Relaxed structures: P4/nmm LaCuOS(102) on F-43m AlAs(110)

1 cell of LaCuOS(102) on 2 of AlAs(110), with [010] along [1-10]; the film is strained by +1.1% and −2.3% in the plane and +0.7% along its normal. The learned potential PET-MAD placed the film on the substrate, for up to three pairs of terminations. DFT then relaxed up to 6 Å on each side of the interface, with the rest of the substrate held and the rest of the film rigid, and the same atoms of each slab alone.

The strained slab of P4/nmm LaCuOS(102) alone (14 Cu, 14 La, 14 O and 14 S atoms), relaxed in r2SCAN+rVV10:
56
Lattice="4.0073 0 0 0 11.3344 0 0 0 32" pbc="T T F"
O 4.007 6.308 6.464
Cu 0 0.545 7.054
S 4.007 9.604 7.093
La 4.006 4.097 7.201
La 2.002 7.235 7.247
S 2.004 1.623 7.312
O 2.003 5.018 7.958
Cu 2.003 10.539 8.067
Cu 4.006 9.318 9.416
O 4.006 3.709 9.451
S 4.007 7.029 9.967
La 4.006 1.42 10.066
La 2.003 4.624 10.331
S 2.003 10.309 10.425
O 2.002 2.358 10.899
Cu 2.003 8 10.887
Cu 0 6.688 12.345
O 4.006 1.015 12.364
S 4.006 4.386 12.889
La 0 10.101 12.957
La 2.002 1.926 13.215
S 2.002 7.635 13.283
Cu 2.003 5.328 13.83
O 2.003 11.006 13.808
Cu 0 4.039 15.258
O 4.006 9.7 15.277
S 4.006 1.737 15.802
La 0 7.452 15.87
La 2.002 10.612 16.128
S 2.002 4.986 16.196
Cu 2.003 2.679 16.744
O 2.003 8.357 16.721
Cu 0 1.39 18.172
O 4.006 7.051 18.19
S 4.006 10.422 18.715
La 0 4.803 18.784
La 2.002 7.963 19.041
S 2.002 2.338 19.11
O 2.003 5.708 19.634
Cu 2.003 0.031 19.657
O 4.006 4.372 21.092
Cu 0.003 10.067 21.102
S 0.003 7.755 21.551
La 4.006 2.112 21.656
La 2 5.305 21.924
S 2.008 11.035 22.017
O 2.003 3.021 22.531
Cu 2.004 8.735 22.549
Cu 4.005 7.534 23.886
O 4.007 1.706 24.01
S 0.002 5.11 24.633
La 4.004 10.823 24.73
La 2.002 2.619 24.784
Cu 2.006 6.203 24.916
S 2.002 8.477 24.885
O 2.005 0.407 25.5
